Relaxed point defects in Sr3Ga2O6 (I4/mmm)

Each is one defect in a periodic cell, named by the atoms that it adds and removes. Nearby atoms may have rearranged, and its site needn't be the most stable one. Unless it was free, the lattice is the bulk crystal's, which may come from another functional.

One interstitial K atom (Ga18KO54Sr27, charge +1), relaxed in r2SCAN:
100
Lattice="11.5524 0 0 0 11.5524 0 5.7762 5.7762 10.084" pbc="T T T"
Sr 7.73 7.701 0.032
Sr 11.524 7.701 0.032
O 3.853 1.927 1.614
O 1.924 3.829 1.625
O 5.781 3.829 1.625
O 9.628 3.841 1.64
O 3.852 5.724 1.58
O 3.853 9.681 1.579
O 1.923 11.577 1.628
O 5.782 11.578 1.626
O 9.628 11.563 1.64
O 7.702 1.927 1.73
O 11.556 1.927 1.73
O 7.695 5.791 1.722
O 11.561 5.79 1.724
O 1.985 7.701 1.677
O 5.719 7.702 1.68
O 7.698 9.613 1.722
O 11.562 9.613 1.72
Ga 1.968 5.71 2.019
Ga 5.736 5.71 2.02
Ga 1.97 9.693 2.016
Ga 5.738 9.694 2.016
Ga 1.934 1.929 2.051
Ga 5.774 1.928 2.05
Ga 9.629 1.926 2.082
O 9.629 7.701 2.097
Ga 9.628 5.731 2.182
Ga 9.63 9.672 2.181
Sr 7.338 7.701 3.507
Sr 11.919 7.701 3.506
Sr 3.849 7.703 3.627
Sr 3.853 3.821 3.656
Sr 7.683 3.806 3.662
Sr 11.569 3.804 3.662
Sr 3.853 11.584 3.653
Sr 7.686 11.597 3.661
Sr 11.569 11.601 3.661
O 5.697 5.74 3.897
O 13.556 5.738 3.896
O 5.698 9.666 3.894
O 13.555 9.668 3.894
O 5.73 13.48 3.927
O 13.526 13.48 3.927
O 9.626 5.445 4.031
O 9.628 9.957 4.032
O 9.625 13.48 3.958
K 9.625 7.7 5.024
O 7.374 7.701 6.027
O 11.877 7.703 6.024
O 3.848 3.802 6.13
O 3.854 7.701 6.094
O 3.849 11.6 6.128
O 7.666 3.772 6.155
O 11.588 3.776 6.155
O 7.664 11.633 6.154
O 11.59 11.629 6.154
Sr 5.732 5.755 6.391
Sr 13.523 5.762 6.392
Sr 5.731 9.646 6.389
Sr 13.524 9.643 6.39
Sr 5.742 13.479 6.398
Sr 9.629 13.477 6.423
Sr 13.506 13.48 6.398
Sr 9.624 5.421 6.546
Sr 9.625 9.989 6.549
Ga 7.656 7.703 7.875
Ga 11.597 7.704 7.873
O 9.626 7.704 7.972
Ga 15.403 7.703 7.97
Ga 7.635 11.597 8.03
Ga 11.615 11.598 8.03
Ga 15.403 11.558 8.004
Ga 7.634 15.365 8.032
Ga 11.616 15.365 8.031
Ga 15.402 15.397 8.007
O 7.715 5.77 8.331
O 11.537 5.771 8.33
O 15.403 5.776 8.323
O 7.714 9.637 8.329
O 11.538 9.638 8.33
O 15.403 9.63 8.323
O 5.766 7.702 8.413
O 13.487 7.702 8.414
O 5.753 11.551 8.426
O 9.625 11.613 8.37
O 13.499 11.55 8.423
O 15.402 13.477 8.443
O 9.625 15.348 8.368
O 5.752 15.406 8.428
O 13.5 15.407 8.426
O 7.646 13.48 8.469
O 11.605 13.481 8.47
Sr 9.627 5.806 10.021
Sr 9.628 9.601 10.019
Sr 13.495 5.794 10.068
Sr 17.313 5.794 10.069
Sr 13.495 9.612 10.067
Sr 17.313 9.612 10.068
Sr 9.627 13.479 10.066
